Relaxed structures: P42/mnm TiO2(110) on F-43m ZnTe(110)

4 cells of TiO2(110) on 3 of ZnTe(110), with [001] along [001]; the film is strained by +2.9% and −0.5% in the plane and −0.8% along its normal. The learned potential PET-MAD placed the film on the substrate, for up to three pairs of terminations. DFT then relaxed up to 6 Å on each side of the interface, with the rest of the substrate held and the rest of the film rigid, and the same atoms of each slab alone.

The interface (96 O, 27 Te, 48 Ti and 27 Zn atoms), relaxed in r2SCAN+rVV10:
198
Lattice="0 6.0853 0 -12.909 0 0 0 0 51.2" pbc="T T F"
Te -10.761 4.4 6.594
Te -6.458 4.4 6.594
Te -2.155 4.4 6.594
Zn -8.611 5.62 7.322
Zn -4.308 5.62 7.322
Zn -0.005 5.62 7.322
Zn -10.759 3.059 8.855
Zn -6.456 3.059 8.855
Zn -2.153 3.059 8.855
Te -8.609 1.528 8.96
Te -4.306 1.528 8.96
Te -0.003 1.528 8.96
Te -10.757 4.547 11.063
Te -6.454 4.547 11.063
Te -2.151 4.547 11.063
Zn -8.605 6.075 11.107
Zn -4.302 6.075 11.107
Zn 0.001 6.075 11.107
Te -8.606 1.521 13.229
Te -4.303 1.521 13.229
Te 0 1.521 13.229
Zn -10.758 3.043 13.229
Zn -6.455 3.043 13.229
Zn -2.151 3.043 13.229
Zn -8.606 0 15.381
Zn -4.303 0 15.381
Zn 0 0 15.381
Te -10.758 4.564 15.381
Te -6.455 4.564 15.381
Te -2.151 4.564 15.381
Te -8.606 1.521 17.532
Te -4.303 1.521 17.532
Te 0 1.521 17.532
Zn -10.758 3.043 17.532
Zn -6.455 3.043 17.532
Zn -2.151 3.043 17.532
Te -10.687 4.608 19.603
Te -2.227 4.608 19.603
Zn -0.002 5.998 19.59
Zn -8.533 0.058 19.756
Zn -4.38 0.059 19.756
Te -6.456 4.514 19.77
Te -0.004 1.683 21.506
Zn -10.653 3.029 21.686
Zn -2.262 3.03 21.688
Te -8.57 1.479 22.008
Te -4.347 1.48 22.008
Zn -6.459 3.107 22.057
Zn -0.006 5.791 23.022
Te -10.969 4.413 23.815
Te -1.951 4.413 23.817
Zn -8.829 5.84 24.079
Zn -4.093 5.84 24.078
Te -6.461 4.536 24.318
O -9.539 0.315 26.029
O -3.389 0.316 26.028
O -9.572 3.37 26.156
O -3.36 3.371 26.155
Ti -9.681 1.784 27.123
Ti -3.253 1.788 27.123
O -11.697 1.859 27.13
O -1.234 1.862 27.136
O -7.674 1.866 27.239
O -5.257 1.862 27.235
Ti -9.665 4.809 27.234
Ti -3.269 4.814 27.232
O -11.695 4.923 27.191
O -1.236 4.921 27.198
O -7.695 4.933 27.346
O -5.236 4.937 27.343
Ti -6.462 3.384 27.426
Ti -0.01 3.401 27.437
Ti -6.47 0.347 27.524
Ti -0.012 0.348 27.467
O -9.718 0.391 28.589
O -3.203 0.389 28.588
O -9.728 3.423 28.623
O -3.205 3.422 28.621
O 0 3.397 29.239
O -6.461 0.384 29.311
O -0.002 0.376 29.262
O -6.454 3.397 29.277
Ti -9.618 0.357 30.451
Ti -3.159 0.356 30.451
O -8.412 1.891 30.535
O -4.505 1.893 30.543
O -1.945 1.891 30.542
Ti -9.607 3.395 30.481
Ti -3.149 3.392 30.48
O -10.978 4.943 30.544
O -8.41 4.937 30.528
O -4.512 4.943 30.536
O -1.944 4.937 30.536
Ti -12.83 1.893 30.617
O -10.974 1.894 30.551
Ti -6.372 1.904 30.619
Ti -12.834 4.935 30.622
Ti -6.375 4.925 30.616
O -6.46 0.373 31.791
O -0.005 0.373 31.791
O -6.46 3.416 31.791
O -0.005 3.416 31.791
O -9.685 0.373 32.498
O -3.231 0.373 32.498
O -9.685 3.416 32.498
O -3.231 3.416 32.498
Ti -6.457 0.373 33.754
Ti -0.003 0.373 33.754
O -11.655 1.9 33.752
Ti -9.684 1.895 33.755
O -7.718 1.889 33.756
O -5.2 1.9 33.752
Ti -3.23 1.895 33.755
O -1.263 1.889 33.756
Ti -6.457 3.416 33.754
Ti -0.003 3.416 33.754
O -11.655 4.942 33.752
Ti -9.684 4.937 33.755
O -7.718 4.931 33.756
O -5.2 4.942 33.752
Ti -3.23 4.937 33.755
O -1.263 4.931 33.756
O -9.687 0.373 35.01
O -3.232 0.373 35.01
O -9.687 3.416 35.01
O -3.232 3.416 35.01
O -6.458 0.373 35.717
O -0.004 0.373 35.717
O -6.458 3.416 35.717
O -0.004 3.416 35.717
Ti -9.685 0.373 36.974
Ti -3.23 0.373 36.974
O -10.945 1.889 36.975
O -8.427 1.9 36.971
Ti -6.457 1.895 36.974
O -4.491 1.889 36.975
O -1.973 1.9 36.971
Ti -0.003 1.895 36.974
Ti -9.685 3.416 36.974
Ti -3.23 3.416 36.974
O -10.945 4.931 36.975
O -8.427 4.942 36.971
Ti -6.457 4.937 36.974
O -4.491 4.931 36.975
O -1.973 4.942 36.971
Ti -0.003 4.937 36.974
O -6.46 0.373 38.229
O -0.005 0.373 38.229
O -6.46 3.416 38.229
O -0.005 3.416 38.229
O -9.685 0.373 38.936
O -3.231 0.373 38.936
O -9.685 3.416 38.936
O -3.231 3.416 38.936
Ti -9.574 1.898 40.082
Ti -3.119 1.898 40.082
Ti -9.574 4.941 40.082
Ti -3.119 4.941 40.082
O -11.624 1.893 40.208
O -7.748 1.889 40.197
O -5.169 1.893 40.208
O -1.293 1.889 40.197
O -11.624 4.936 40.208
O -7.748 4.932 40.197
O -5.169 4.936 40.208
O -1.293 4.932 40.197
Ti -12.811 0.383 40.305
Ti -6.357 0.383 40.305
Ti -12.811 3.426 40.305
Ti -6.357 3.426 40.305
O -9.682 0.373 41.439
O -3.227 0.373 41.439
O -9.682 3.416 41.439
O -3.227 3.416 41.439
O -6.464 0.366 42.136
O -0.01 0.366 42.136
O -6.464 3.408 42.136
O -0.01 3.408 42.136
Ti -9.693 0.379 43.221
Ti -3.239 0.379 43.221
Ti -9.693 3.421 43.221
Ti -3.239 3.421 43.221
O -10.901 1.896 43.529
O -8.479 1.897 43.534
O -4.447 1.896 43.529
O -2.025 1.897 43.534
O -10.901 4.939 43.529
O -8.479 4.94 43.534
O -4.447 4.939 43.529
O -2.025 4.94 43.534
Ti -6.469 1.917 43.623
Ti -0.015 1.917 43.623
Ti -6.469 4.96 43.623
Ti -0.015 4.96 43.623
O -6.461 0.381 44.649
O -0.006 0.381 44.649
O -6.461 3.423 44.649
O -0.006 3.423 44.649

The strained slab of P42/mnm TiO2(110) alone (96 O and 48 Ti atoms), relaxed in r2SCAN+rVV10:
144
Lattice="0 6.0853 0 -12.909 0 0 0 0 32" pbc="T T F"
O -9.693 0.33 6.721
O -3.238 0.33 6.72
O -9.693 3.373 6.72
O -3.239 3.373 6.72
Ti -9.697 1.813 7.745
Ti -3.242 1.812 7.745
Ti -9.697 4.855 7.745
Ti -3.243 4.855 7.745
O -11.714 1.866 7.821
O -7.677 1.867 7.831
O -5.26 1.867 7.822
O -1.223 1.866 7.83
O -11.714 4.909 7.822
O -7.677 4.909 7.83
O -5.26 4.91 7.821
O -1.223 4.909 7.831
Ti -6.468 0.353 8.13
Ti -0.014 0.353 8.13
Ti -6.468 3.395 8.13
Ti -0.014 3.396 8.13
O -9.695 0.381 9.235
O -3.241 0.381 9.235
O -9.695 3.424 9.235
O -3.241 3.424 9.235
O -6.457 0.364 9.918
O -0.002 0.364 9.918
O -6.456 3.406 9.918
O -0.002 3.406 9.918
Ti -9.604 0.364 11.068
Ti -3.148 0.363 11.068
Ti -9.601 3.406 11.068
Ti -3.147 3.406 11.068
O -10.977 1.892 11.179
O -8.401 1.892 11.165
O -4.523 1.893 11.179
O -1.946 1.891 11.165
O -10.977 4.936 11.179
O -8.4 4.934 11.165
O -4.522 4.936 11.179
O -1.946 4.934 11.165
Ti -12.822 1.89 11.275
Ti -6.367 1.89 11.274
Ti -12.822 4.933 11.275
Ti -6.368 4.933 11.275
O -6.463 0.37 12.43
O -0.008 0.37 12.43
O -6.463 3.413 12.43
O -0.008 3.413 12.43
O -9.689 0.37 13.137
O -3.234 0.37 13.137
O -9.689 3.413 13.137
O -3.234 3.413 13.137
Ti -6.461 0.371 14.393
Ti -0.006 0.371 14.393
O -11.658 1.897 14.39
Ti -9.687 1.892 14.394
O -7.721 1.886 14.395
O -5.203 1.897 14.39
Ti -3.233 1.892 14.394
O -1.266 1.886 14.395
Ti -6.461 3.414 14.393
Ti -0.006 3.414 14.393
O -11.658 4.94 14.39
Ti -9.687 4.935 14.394
O -7.721 4.929 14.395
O -5.203 4.94 14.39
Ti -3.233 4.935 14.394
O -1.266 4.929 14.395
O -9.69 0.37 15.649
O -3.236 0.37 15.649
O -9.69 3.413 15.649
O -3.236 3.413 15.649
O -6.461 0.37 16.356
O -0.007 0.37 16.356
O -6.461 3.413 16.356
O -0.007 3.413 16.356
Ti -9.688 0.371 17.613
Ti -3.234 0.371 17.613
O -10.948 1.886 17.614
O -8.431 1.897 17.61
Ti -6.46 1.892 17.613
O -4.494 1.886 17.614
O -1.976 1.897 17.61
Ti -0.006 1.892 17.613
Ti -9.688 3.414 17.613
Ti -3.234 3.414 17.613
O -10.948 4.929 17.614
O -8.431 4.94 17.61
Ti -6.46 4.935 17.613
O -4.494 4.929 17.614
O -1.976 4.94 17.61
Ti -0.006 4.935 17.613
O -6.463 0.37 18.868
O -0.008 0.37 18.868
O -6.463 3.413 18.868
O -0.008 3.413 18.868
O -9.689 0.37 19.575
O -3.234 0.37 19.575
O -9.689 3.413 19.575
O -3.234 3.413 19.575
Ti -9.577 1.896 20.721
Ti -3.123 1.896 20.721
Ti -9.577 4.938 20.721
Ti -3.123 4.938 20.721
O -11.627 1.89 20.847
O -7.751 1.887 20.835
O -5.172 1.89 20.847
O -1.296 1.887 20.835
O -11.627 4.933 20.847
O -7.751 4.929 20.835
O -5.172 4.933 20.847
O -1.296 4.929 20.835
Ti -12.814 0.38 20.944
Ti -6.36 0.38 20.944
Ti -12.814 3.423 20.944
Ti -6.36 3.423 20.944
O -9.685 0.371 22.078
O -3.23 0.371 22.078
O -9.685 3.413 22.078
O -3.23 3.413 22.078
O -6.468 0.363 22.775
O -0.013 0.363 22.775
O -6.468 3.406 22.775
O -0.013 3.406 22.775
Ti -9.697 0.376 23.86
Ti -3.242 0.376 23.86
Ti -9.697 3.419 23.86
Ti -3.242 3.419 23.86
O -10.904 1.893 24.168
O -8.482 1.895 24.173
O -4.45 1.893 24.168
O -2.028 1.895 24.173
O -10.904 4.936 24.168
O -8.482 4.937 24.173
O -4.45 4.936 24.168
O -2.028 4.937 24.173
Ti -6.472 1.914 24.261
Ti -0.018 1.914 24.261
Ti -6.472 4.957 24.261
Ti -0.018 4.957 24.261
O -6.464 0.378 25.288
O -0.009 0.378 25.288
O -6.464 3.421 25.288
O -0.009 3.421 25.288
